Relaxed structures from a DFT study of these cases:
- solid Mo(C16H20)H2 (C16H20 has SMILES CC(C)(c1ccc[cH-]1)C(C)(C)c1ccc[cH-]1); molecular crystal, 4 formula units per primitive cell
- gaseous Mo(C16H20)H2 (C16H20 has SMILES CC(C)(c1ccc[cH-]1)C(C)(C)c1ccc[cH-]1); 4 formula units per primitive cell

They can include metastable forms, forms that only their symmetry keeps from distorting, and reference structures, such as a clean host or a free molecule. Many lattices were held, and may come from another functional.

The crystal (Mo(C16H20)H2), relaxed in rev-vdW-DF2 with the lattice free:
{"group": "C2/c", "cell": {"a": 32.633, "b": 7.559, "c": 10.876, "beta": 106.8}, "sites": [["C", "8f", 0.0477, 0.379, 0.4532], ["C", "8f", 0.0481, 0.1194, 0.7018], ["C", "8f", 0.0714, 0.0199, 0.517], ["C", "8f", 0.0717, 0.4783, 0.6788], ["C", "8f", 0.0818, 0.3486, 0.5826], ["C", "8f", 0.082, 0.1497, 0.6306], ["C", "8f", 0.1263, 0.3925, 0.5702], ["C", "8f", 0.1266, 0.1062, 0.7192], ["C", "8f", 0.1478, 0.3153, 0.4831], ["C", "8f", 0.1484, 0.1834, 0.8433], ["C", "8f", 0.1552, 0.4768, 0.147], ["C", "8f", 0.1554, 0.0241, 0.1914], ["C", "8f", 0.1888, 0.3967, 0.5079], ["C", "8f", 0.1894, 0.1023, 0.8887], ["C", "8f", 0.1935, 0.4775, 0.1082], ["C", "8f", 0.1939, 0.0233, 0.2961], ["H", "8f", 0.0157, 0.34, 0.4587], ["H", "8f", 0.0161, 0.1598, 0.6417], ["H", "8f", 0.0385, 0.0398, 0.4558], ["H", "8f", 0.0389, 0.4588, 0.6843], ["H", "8f", 0.0463, 0.4791, 0.9284], ["H", "8f", 0.0466, 0.0225, 0.2239], ["H", "8f", 0.0544, 0.3056, 0.3739], ["H", "8f", 0.0553, 0.1924, 0.793], ["H", "8f", 0.0738, 0.1173, 0.0531], ["H", "8f", 0.0739, 0.3844, 0.1468], ["H", "8f", 0.0932, 0.0323, 0.457], ["H", "8f", 0.0938, 0.4658, 0.776], ["H", "8f", 0.1354, 0.2148, 0.41], ["H", "8f", 0.1361, 0.2835, 0.8954], ["H", "8f", 0.149, 0.3901, 0.2192], ["H", "8f", 0.149, 0.1106, 0.1084], ["H", "8f", 0.2126, 0.3668, 0.4584], ["H", "8f", 0.2134, 0.1323, 0.9791], ["H", "8f", 0.2216, 0.396, 0.1504], ["H", "8f", 0.222, 0.1046, 0.3019], ["H", "8f", 0.2249, 0.1563, 0.6525], ["H", "8f", 0.225, 0.3436, 0.8055], ["Mo", "8f", 0.1824, 0.2497, 0.6926]]}

A free molecule (16 C, 22 H and 1 Mo atoms), relaxed in rev-vdW-DF2:
39
pbc="F F F"
H -1.505 -2.32 -1.615
H -1.681 -1.946 0.113
H -0.566 -3.228 -0.417
H 0.523 -1.975 -2.828
H 1.578 -2.725 -1.606
H 1.914 -1.074 -2.195
H 2.904 -0.363 1.3
H 2.537 0.303 -0.306
H 2.985 -1.411 -0.128
H 1.57 -2.038 2.357
H 1.453 -3.087 0.924
H -0.024 -2.55 1.769
H -0.358 3.322 -2.357
H -2.836 2.322 -2.045
H -2.263 1.705 2.947
H -0.053 3.217 2.695
H 1.423 1.417 -1.762
H -2.636 -0.25 -1.276
H -1.802 -0.689 1.848
H 1.845 1.766 1.454
H -0.559 3.356 0.188
H -2.418 2.352 0.482
C -0.958 -2.232 -0.664
C 1.115 -1.776 -1.92
C 2.427 -0.584 0.333
C 0.98 -2.241 1.449
C 0.191 -1.218 -0.82
C 0.956 -0.981 0.562
C -0.601 2.31 -2.045
C -1.909 1.783 -1.877
C -1.332 1.397 2.481
C -0.166 2.196 2.344
C 0.344 1.304 -1.699
C -1.802 0.427 -1.431
C -1.094 0.135 1.868
C 0.829 1.438 1.649
C -0.39 0.12 -1.295
C 0.251 0.147 1.326
Mo -0.872 1.673 0.196
